Relaxed point defects in Mg2CdZn2Te5 (I-4m2)

Each is one defect in a periodic cell, named by the atoms that it adds and removes. Nearby atoms may have rearranged, and its site needn't be the most stable one. Unless it was free, the lattice is the bulk crystal's, which may come from another functional.

Cu in place of one Zn atom (Cd10CuMg20Te50Zn19, charge -1), relaxed in r2SCAN+rVV10:
100
Lattice="13.3368 -4.4456 0 -4.4456 -13.3368 0 2.2228 2.2228 -15.9224" pbc="T T T"
Te 6.672 -13.333 -14.214
Te 11.119 -13.34 -14.227
Te 2.229 -8.89 -14.225
Te 6.675 -8.893 -14.216
Te 11.119 -8.9 -14.215
Te 2.229 -4.45 -14.214
Te 6.674 -4.447 -14.22
Te 11.118 -4.445 -14.216
Te 2.227 0.006 -14.214
Te 6.676 0.009 -14.215
Zn 4.449 -13.331 -12.759
Zn 8.904 -13.332 -12.768
Zn 0.006 -8.887 -12.769
Zn 4.445 -8.889 -12.766
Zn 8.899 -8.889 -12.763
Zn 0.007 -4.438 -12.762
Zn 4.451 -4.441 -12.763
Zn 8.896 -4.442 -12.761
Zn 13.345 -4.44 -12.76
Zn 4.452 0.005 -12.762
Te 8.898 -15.555 -11.283
Te 0.001 -11.11 -11.281
Te 4.447 -11.109 -11.278
Te 8.898 -11.112 -11.281
Te 0.003 -6.664 -11.284
Te 4.449 -6.666 -11.285
Te 8.893 -6.667 -11.282
Te 13.34 -6.663 -11.278
Te 4.452 -2.221 -11.282
Te 8.897 -2.221 -11.281
Mg -2.219 -11.114 -9.609
Mg 2.221 -11.114 -9.616
Mg 6.672 -11.116 -9.62
Mg 11.121 -11.123 -9.616
Mg 2.225 -6.667 -9.624
Mg 6.669 -6.668 -9.621
Mg 11.117 -6.669 -9.619
Mg 2.228 -2.214 -9.617
Mg 6.673 -2.221 -9.618
Mg 11.121 -2.221 -9.617
Te 2.224 -13.34 -7.967
Te 6.669 -13.334 -7.967
Te -2.222 -8.891 -7.957
Te 2.222 -8.884 -7.97
Te 6.669 -8.89 -7.966
Te 11.117 -8.894 -7.966
Te 2.221 -4.444 -7.969
Te 6.672 -4.447 -7.964
Te 11.121 -4.447 -7.969
Te 2.226 -0.001 -7.958
Mg 8.888 -13.379 -6.279
Mg 0.006 -13.295 -6.28
Mg 4.447 -13.34 -6.306
Mg 0.005 -8.931 -6.28
Mg 4.441 -8.897 -6.307
Mg 8.894 -8.901 -6.302
Mg 0.002 -4.447 -6.295
Mg 4.445 -4.436 -6.305
Mg 8.9 -4.44 -6.306
Mg 13.338 -4.406 -6.279
Te 4.455 -11.115 -4.652
Te 8.898 -11.12 -4.651
Te 0 -6.674 -4.65
Te 4.445 -6.668 -4.656
Te 8.887 -6.669 -4.653
Te -0.002 -2.219 -4.653
Te 4.439 -2.218 -4.653
Te 8.926 -15.562 -4.625
Te -0.03 -11.114 -4.626
Te 8.882 -2.224 -4.648
Zn 6.706 -15.556 -3.22
Cu -2.22 -11.119 -3.218
Zn 2.188 -11.114 -3.219
Zn 6.675 -11.119 -3.176
Zn 2.218 -6.673 -3.17
Zn 6.664 -6.666 -3.174
Zn 11.115 -6.663 -3.17
Zn 6.657 -2.217 -3.177
Zn 11.116 -11.152 -3.144
Zn 2.219 -2.184 -3.146
Te -2.22 -13.28 -1.785
Te -2.219 -8.952 -1.79
Te 2.216 -13.331 -1.724
Te 6.679 -13.341 -1.719
Te 2.215 -8.899 -1.723
Te 6.672 -8.889 -1.719
Te 11.119 -8.892 -1.725
Te 2.222 -4.445 -1.726
Te 6.669 -4.445 -1.713
Te 11.125 -4.437 -1.725
Cd -4.385 -13.346 -0.045
Cd -0.054 -13.34 -0.046
Cd 4.446 -13.337 -0.024
Cd 8.954 -13.337 -0.047
Cd -0.057 -8.886 -0.044
Cd 4.436 -8.894 -0.017
Cd 8.902 -8.9 -0.007
Cd 0.002 -4.445 -0.005
Cd 4.437 -4.437 -0.007
Cd 8.907 -4.444 -0.014

Cu in place of one Zn atom (Cd10CuMg20Te50Zn19, atomic moments summing to 0.7 μB), relaxed in r2SCAN+rVV10:
100
Lattice="13.3368 -4.4456 0 -4.4456 -13.3368 0 2.2228 2.2228 -15.9224" pbc="T T T"
Cd 6.67 -11.111 -15.915
Cd 6.671 -6.659 -15.918
Cd 11.117 -2.222 -15.919
Te 6.669 -13.336 -14.206
Te 11.125 -13.338 -14.231
Te 2.224 -8.885 -14.224
Te 6.67 -8.884 -14.204
Te 11.129 -8.9 -14.223
Te 2.219 -4.443 -14.217
Te 6.669 -4.433 -14.207
Te 11.115 -4.446 -14.207
Te 2.233 0.01 -14.22
Te 6.673 0.015 -14.216
Zn 4.445 -13.332 -12.752
Zn 8.899 -13.33 -12.764
Zn 0.005 -8.886 -12.759
Zn 4.443 -8.888 -12.753
Zn 8.898 -8.89 -12.76
Zn 4.446 -4.445 -12.754
Zn 8.891 -4.439 -12.751
Zn 13.344 -4.435 -12.762
Zn 4.453 0.004 -12.759
Zn 0.005 -4.44 -12.75
Te 8.898 -15.552 -11.283
Te -0.002 -11.11 -11.281
Te 4.448 -11.11 -11.275
Te 8.9 -11.111 -11.281
Te 0.001 -6.665 -11.276
Te 4.444 -6.666 -11.276
Te 8.9 -6.666 -11.281
Te 13.343 -6.656 -11.281
Te 4.443 -2.217 -11.279
Te 8.892 -2.216 -11.273
Mg -2.221 -11.106 -9.609
Mg 2.22 -11.106 -9.615
Mg 6.673 -11.114 -9.614
Mg 11.117 -11.116 -9.606
Mg 2.221 -6.667 -9.608
Mg 6.671 -6.663 -9.618
Mg 11.121 -6.658 -9.611
Mg 2.225 -2.205 -9.606
Mg 6.665 -2.209 -9.609
Mg 11.12 -2.216 -9.614
Te 6.674 -13.334 -7.952
Te 6.663 -8.886 -7.963
Te 11.114 -8.884 -7.961
Te 2.224 -4.436 -7.961
Te 6.676 -4.438 -7.96
Te 2.209 -13.319 -7.939
Te -2.225 -8.89 -7.941
Te 2.212 -8.892 -7.945
Te 11.131 -4.435 -7.948
Te 2.219 0.018 -7.937
Mg 8.889 -13.352 -6.266
Mg -0.012 -13.302 -6.254
Mg 4.448 -13.334 -6.295
Mg -0.008 -8.902 -6.263
Mg 4.445 -8.884 -6.298
Mg 8.889 -8.884 -6.305
Mg 0.001 -4.435 -6.303
Mg 4.449 -4.436 -6.302
Mg 8.899 -4.44 -6.297
Mg 13.34 -4.409 -6.256
Te 8.911 -15.54 -4.573
Te -0.02 -11.092 -4.555
Te 4.455 -11.108 -4.643
Te 8.889 -11.098 -4.647
Te -0.005 -6.653 -4.643
Te 4.442 -6.66 -4.642
Te 8.886 -6.666 -4.641
Te -0.002 -2.219 -4.642
Te 4.439 -2.219 -4.636
Te 8.873 -2.22 -4.639
Zn 6.66 -15.562 -3.184
Cu -2.226 -11.115 -3.186
Zn 2.235 -11.116 -3.169
Zn 6.672 -11.115 -3.167
Zn 11.108 -11.096 -3.171
Zn 2.216 -6.675 -3.168
Zn 6.663 -6.665 -3.166
Zn 11.112 -6.66 -3.17
Zn 2.216 -2.229 -3.158
Zn 6.659 -2.22 -3.161
Te -2.214 -13.306 -1.791
Te -2.209 -8.91 -1.806
Te 2.232 -13.334 -1.705
Te 6.667 -13.341 -1.714
Te 2.231 -8.894 -1.709
Te 6.669 -8.889 -1.712
Te 11.117 -8.878 -1.714
Te 2.226 -4.456 -1.715
Te 6.671 -4.444 -1.707
Te 11.113 -4.439 -1.712
Cd -4.408 -13.337 -0.044
Cd -0.037 -13.333 -0.039
Cd 8.927 -13.345 -0.045
Cd -0.032 -8.889 -0.04
Cd 8.896 -8.887 -0.005
Cd 0.005 -4.439 -0.007
Cd 4.443 -4.435 -0.001
